Relaxed crystal structures

KOH (P21/c), relaxed in HSE06:
{"group": "P2_1/c", "cell": {"a": 5.888, "b": 3.96, "c": 7.98, "beta": 113.91}, "sites": [["K", "4e", 0.2156, 0.2435, 0.4373], ["O", "4e", 0.2839, 0.7236, 0.2188], ["H", "4e", 0.4222, 0.6316, 0.7325]]}

PON (P32), relaxed in HSE06:
{"group": "P3_2", "cell": {"a": 4.74, "c": 5.237}, "sites": [["P", "3a", 0.4752, 0.013, 0.6667], ["N", "3a", 0.3885, 0.2612, 0.787], ["O", "3a", 0.1469, 0.7196, 0.5608]]}

ScOCl (Pmmn), relaxed in HSE06:
{"group": "Pmmn", "origin": 2, "cell": {"a": 3.952, "b": 3.466, "c": 9.102}, "sites": [["Sc", "2b", 0.25, 0.75, 0.1029], ["O", "2a", 0.25, 0.25, 0.9666], ["Cl", "2a", 0.25, 0.25, 0.302]]}

ScOF (Imma), relaxed in HSE06:
{"group": "Imma", "cell": {"a": 3.986, "b": 4.057, "c": 10.416}, "sites": [["Sc", "4e", 0, 0.25, 0.3614], ["O", "4e", 0, 0.25, 0.1693], ["F", "4e", 0, 0.25, 0.5776]]}

ScOF (I4/mmm), relaxed in HSE06:
{"group": "I4/mmm", "cell": {"a": 9.124, "c": 4.078}, "sites": [["Sc", "8i", 0.3144, 0, 0], ["O", "8j", 0.1476, 0.5, 0], ["F", "8h", 0.161, 0.161, 0]]}

PON (Cc), relaxed in HSE06:
{"group": "Cc", "cell": {"a": 6.615, "b": 6.624, "c": 4.997, "beta": 135.58}, "sites": [["P", "4a", 0, 0.8897, 0], ["N", "4a", 0.9444, 0.9338, 0.2489], ["O", "4a", 0.3195, 0.8072, 0.2518]]}

PON (Pna21), relaxed in HSE06:
{"group": "Pna2_1", "cell": {"a": 5.036, "b": 6.613, "c": 4.569}, "sites": [["P", "4a", 0.0486, 0.1398, 0], ["N", "4a", 0.3455, 0.1888, 0.937], ["O", "4a", 0.0198, 0.0639, 0.3304]]}

ScOF (C2/m), relaxed in HSE06:
{"group": "C2/m", "cell": {"a": 13.157, "b": 3.98, "c": 6.893, "beta": 106.54}, "sites": [["Sc", "4i", 0.7878, 0, 0.688], ["Sc", "4i", 0.8908, 0, 0.2838], ["F", "4i", 0.875, 0, -0.0172], ["O", "4i", 0.7465, 0, 0.3625], ["F", "4i", 0.9432, 0, 0.6218], ["O", "4i", 0.6425, 0, 0.728]]}

PON (Ima2), relaxed in HSE06:
{"group": "Ima2", "cell": {"a": 4.841, "b": 6.748, "c": 4.908}, "sites": [["P", "4b", 0.25, 0.1388, 0], ["N", "4b", 0.25, 0.1744, 0.3133], ["O", "4a", 0, 0, 0.9154]]}
